Relaxed structures from a DFT study of a free-standing (011) film of 8 cation layers cut from non-polar orthorhombic (Pbcn) ZrO2; indexed on a 5.0 × 5.6 × 5.2 Å cell, with 3 H2O taken up on each face per 38 Å² cell

They can include metastable forms, forms that only their symmetry keeps from distorting, and reference structures, such as a clean host or a free molecule. Many lattices were held, and may come from another functional. Learned potentials proposed many of the starting structures, and made any amorphous part.

A film (12 H, 38 O and 16 Zr atoms), relaxed in r2SCAN+rVV10:
66
Lattice="5.0287 0 0 0 7.6415 0 0 0 32.5" pbc="T T F"
H 0.848 1.957 7.02
H 3.545 7.333 7.528
O 3.635 0.666 7.589
H 2.721 1.068 7.665
O 1.253 1.885 7.89
H 3.07 4.695 7.863
O 3.63 5.45 8.07
H 1.813 6.569 8.548
H 1.442 3.361 8.801
O 0.921 6.801 8.846
Zr 4.984 1.139 9.392
O 4.02 2.908 9.646
O 1.469 4.008 9.551
Zr 4.778 5.25 9.745
O 3.855 7.235 10.171
O 1.466 1.294 10.725
Zr 2.579 3.115 11.2
O 3.641 4.872 11.434
O 1.019 5.945 11.511
Zr 2.513 7.328 11.678
O 3.661 1.616 12.09
O 1.077 3.389 12.631
Zr 0.001 5.253 13.157
O 3.675 6.789 13.313
O 1.36 0.364 13.449
Zr 5.025 1.883 13.578
O 3.879 3.73 13.997
O 1.385 5.461 14.636
Zr 2.509 7.343 15.066
O 3.872 1.217 15.197
O 1.167 2.448 15.368
Zr 2.535 3.965 15.518
O 3.643 5.823 15.933
O 1.129 7.547 16.562
Zr 0.022 1.764 16.979
O 3.683 3.281 17.127
O 1.359 4.512 17.299
Zr 5.024 6.026 17.428
O 3.901 0.267 17.859
O 1.366 1.999 18.499
Zr 2.514 3.846 18.917
O 3.876 5.366 19.047
O 1.163 6.581 19.181
Zr 2.517 0.474 19.338
O 3.594 2.339 19.864
O 1.146 4.113 20.401
Zr 0.003 6.044 20.818
O 3.535 7.424 20.985
O 1.126 0.854 21.062
Zr 0.067 2.615 21.295
O 3.983 4.435 21.77
O 1.343 6.133 22.327
Zr 2.267 0.479 22.748
O 1.513 2.823 22.844
O 3.988 1.721 22.945
Zr 2.475 4.591 23.107
H 3.96 2.367 23.697
O 3.44 6.57 23.65
H 4.331 6.803 23.948
O 1.121 0.281 24.425
H 0.562 1.036 24.631
O 3.771 3.845 24.609
H 0.21 4.661 24.834
O 1.125 5.064 24.909
H 1.035 6.038 24.969
H 3.367 3.774 25.48

A film (12 H, 38 O and 16 Zr atoms), relaxed in r2SCAN+rVV10:
66
Lattice="5.0287 0 0 0 7.6415 0 0 0 32.7" pbc="T T F"
H 0.849 1.961 7.023
H 3.542 7.33 7.524
O 3.633 0.662 7.587
H 2.719 1.066 7.664
O 1.253 1.882 7.893
H 3.056 4.691 7.884
O 3.631 5.44 8.072
H 1.81 6.566 8.552
H 1.438 3.356 8.802
O 0.918 6.797 8.85
Zr 4.981 1.134 9.391
O 1.467 4.007 9.551
O 4.016 2.899 9.652
Zr 4.775 5.247 9.751
O 3.851 7.233 10.176
O 1.461 1.291 10.726
Zr 2.573 3.111 11.202
O 3.64 4.865 11.439
O 1.018 5.943 11.516
Zr 2.509 7.327 11.685
O 3.652 1.615 12.103
O 1.07 3.386 12.632
Zr 0 5.251 13.164
O 3.67 6.784 13.319
O 1.354 0.361 13.455
Zr 5.021 1.883 13.586
O 3.88 3.73 14.014
O 1.385 5.457 14.641
Zr 2.504 7.339 15.071
O 3.869 1.212 15.207
O 1.166 2.449 15.374
Zr 2.535 3.965 15.535
O 3.639 5.825 15.947
O 1.127 7.545 16.573
Zr 0.021 1.761 16.983
O 3.681 3.276 17.147
O 1.36 4.515 17.311
Zr 5.019 6.023 17.445
O 3.903 0.272 17.882
O 1.362 2.008 18.504
Zr 2.51 3.852 18.936
O 3.877 5.362 19.061
O 1.163 6.578 19.186
Zr 2.5 0.479 19.343
O 3.567 2.337 19.921
O 1.132 4.137 20.407
Zr 0.013 6.069 20.839
O 3.49 7.393 20.994
O 1.074 0.835 21.057
Zr 0.057 2.648 21.327
O 3.987 4.451 21.803
O 1.305 6.151 22.389
Zr 2.296 0.531 22.718
O 1.619 2.779 22.755
O 4.066 1.681 23.03
Zr 2.458 4.607 23.141
H 4.751 1.255 23.616
O 3.382 6.585 23.708
H 4.279 6.689 24.041
O 1.066 0.551 24.346
H 3.779 3.07 24.644
O 3.626 4.02 24.759
H 0.004 4.57 24.866
O 0.973 4.932 24.903
H 1.071 7.389 24.88
H 1.391 4.537 25.677

A film (12 H, 38 O and 16 Zr atoms), relaxed in r2SCAN+rVV10:
66
Lattice="5.0287 0 0 0 7.6415 0 0 0 32.6" pbc="T T F"
H 0.836 1.986 7.006
H 3.535 7.356 7.506
O 3.624 0.689 7.566
H 2.71 1.09 7.644
H 3.059 4.715 7.849
O 1.242 1.908 7.876
O 3.627 5.467 8.048
H 1.802 6.594 8.534
H 1.43 3.383 8.788
O 0.912 6.825 8.836
Zr 4.971 1.162 9.374
O 1.458 4.032 9.538
O 4.007 2.928 9.633
Zr 4.765 5.272 9.731
O 3.841 7.258 10.152
O 1.448 1.318 10.713
Zr 2.567 3.137 11.187
O 3.627 4.895 11.417
O 1.006 5.966 11.498
Zr 2.501 7.348 11.662
O 3.647 1.634 12.075
O 1.069 3.41 12.623
Zr 5.019 5.276 13.145
O 3.661 6.808 13.296
O 1.347 0.379 13.437
Zr 5.014 1.9 13.561
O 3.865 3.747 13.972
O 1.367 5.482 14.631
Zr 2.496 7.363 15.055
O 3.861 1.235 15.18
O 1.153 2.46 15.353
Zr 2.525 3.976 15.494
O 3.637 5.837 15.905
O 1.132 7.559 16.565
Zr 0.007 1.794 16.966
O 3.67 3.311 17.092
O 1.345 4.519 17.286
Zr 5.007 6.036 17.4
O 3.896 0.267 17.816
O 1.375 1.991 18.46
Zr 2.48 3.887 18.908
O 3.887 5.378 19.016
O 1.197 6.555 19.198
Zr 2.523 0.481 19.286
O 3.625 2.349 19.71
O 1.118 4.006 20.413
Zr 0.076 5.958 20.828
O 3.687 7.493 20.899
O 1.26 0.964 21.119
Zr 4.924 2.512 21.249
O 3.912 4.442 21.602
O 1.507 6.021 22.272
Zr 2.477 0.37 22.664
O 3.558 2.056 22.711
O 1.055 3.125 23.139
Zr 2.675 4.486 23.151
O 3.707 6.497 23.476
H 0.344 3.226 23.802
H 4.564 6.728 23.87
O 1.194 0.232 24.299
O 3.984 4.057 24.716
H 0.894 0.999 24.794
H 0.493 4.91 24.937
H 1.354 6.241 24.917
O 1.421 5.255 24.985
H 3.61 4.179 25.594
